Relaxed crystal structures

Sr2NiO2Br2 (I4/mmm), relaxed in r2SCAN+U+rVV10:
{"group": "I4/mmm", "cell": {"a": 4.076, "c": 16.163}, "sites": [["Sr", "4e", 0, 0, 0.4019], ["Ni", "2a", 0, 0, 0], ["O", "4c", 0, 0.5, 0], ["Br", "4e", 0, 0, 0.1763]]}

La2NiO4 (I4/mmm), relaxed in r2SCAN+U+rVV10:
{"group": "I4/mmm", "cell": {"a": 3.872, "c": 12.482}, "sites": [["La", "4e", 0, 0, 0.3638], ["Ni", "2a", 0, 0, 0], ["O", "4c", 0, 0.5, 0], ["O", "4e", 0, 0, 0.1772]]}

LaAcNiO4 (I4mm), relaxed in r2SCAN+U+rVV10:
{"group": "I4mm", "cell": {"a": 3.899, "c": 12.823}, "sites": [["La", "2a", 0, 0, 0.3655], ["Ac", "2a", 0, 0, 0.6374], ["Ni", "2a", 0, 0, -0.0071], ["O", "4b", 0, 0.5, 0.9966], ["O", "2a", 0, 0, 0.1799], ["O", "2a", 0, 0, 0.8275]]}

Ac2NiO4 (I4/mmm), relaxed in r2SCAN+U+rVV10:
{"group": "I4/mmm", "cell": {"a": 3.932, "c": 13.071}, "sites": [["Ac", "4e", 0, 0, 0.3643], ["Ni", "2a", 0, 0, 0], ["O", "4c", 0, 0.5, 0], ["O", "4e", 0, 0, 0.1734]]}

LaAcNi2O5 (P4/mmm), relaxed in r2SCAN+U+rVV10:
{"group": "P4/mmm", "cell": {"a": 3.972, "c": 7.298}, "sites": [["Ac", "1a", 0, 0, 0], ["La", "1b", 0, 0, 0.5], ["Ni", "2h", 0.5, 0.5, 0.265], ["O", "1c", 0.5, 0.5, 0], ["O", "4i", 0, 0.5, 0.2858]]}

YAcNi2O5 (P4/mmm), relaxed in r2SCAN+U+rVV10:
{"group": "P4/mmm", "cell": {"a": 3.908, "c": 7.096}, "sites": [["Ac", "1a", 0, 0, 0], ["Y", "1b", 0, 0, 0.5], ["Ni", "2h", 0.5, 0.5, 0.2758], ["O", "1c", 0.5, 0.5, 0], ["O", "4i", 0, 0.5, 0.2993]]}

BaY2NiO5 (Immm), relaxed in r2SCAN+U+rVV10:
{"group": "Immm", "cell": {"a": 3.761, "b": 5.739, "c": 11.31}, "sites": [["Ni", "2a", 0, 0, 0], ["Ba", "2c", 0.5, 0.5, 0], ["Y", "4j", 0.5, 0, 0.2029], ["O", "8l", 0, 0.2406, 0.1489], ["O", "2b", 0.5, 0, 0]]}

Ca2NiO2Cl2 (I4/mmm), relaxed in r2SCAN+U+rVV10:
{"group": "I4/mmm", "cell": {"a": 3.932, "c": 14.295}, "sites": [["Ca", "4e", 0, 0, 0.3965], ["Ni", "2a", 0, 0, 0], ["O", "4c", 0, 0.5, 0], ["Cl", "4e", 0, 0, 0.18]]}

Ac2NiO4 (P4/nmm), relaxed in r2SCAN+U+rVV10:
{"group": "P4/nmm", "origin": 2, "cell": {"a": 4.054, "c": 13.005}, "sites": [["Ac", "2c", 0.25, 0.25, 0.1047], ["Ac", "2c", 0.25, 0.25, 0.3843], ["Ni", "2c", 0.25, 0.25, 0.7295], ["O", "4f", 0.75, 0.25, 0.256], ["O", "2c", 0.25, 0.25, 0.574], ["O", "2a", 0.75, 0.25, 0]]}

Ac2NiO4 (Immm), relaxed in r2SCAN+U+rVV10:
{"group": "Immm", "cell": {"a": 4.023, "b": 4.192, "c": 13.054}, "sites": [["Ni", "2a", 0, 0, 0], ["Ac", "4i", 0, 0, 0.353], ["O", "2b", 0, 0.5, 0.5], ["O", "2d", 0.5, 0, 0.5], ["O", "4j", 0.5, 0, 0.245]]}

Ac2MgO4 (I4/mmm), relaxed in r2SCAN+U+rVV10:
{"group": "I4/mmm", "cell": {"a": 4.163, "c": 12.881}, "sites": [["Mg", "2a", 0, 0, 0], ["Ac", "4e", 0, 0, 0.3537], ["O", "4c", 0, 0.5, 0], ["O", "4d", 0, 0.5, 0.25]]}
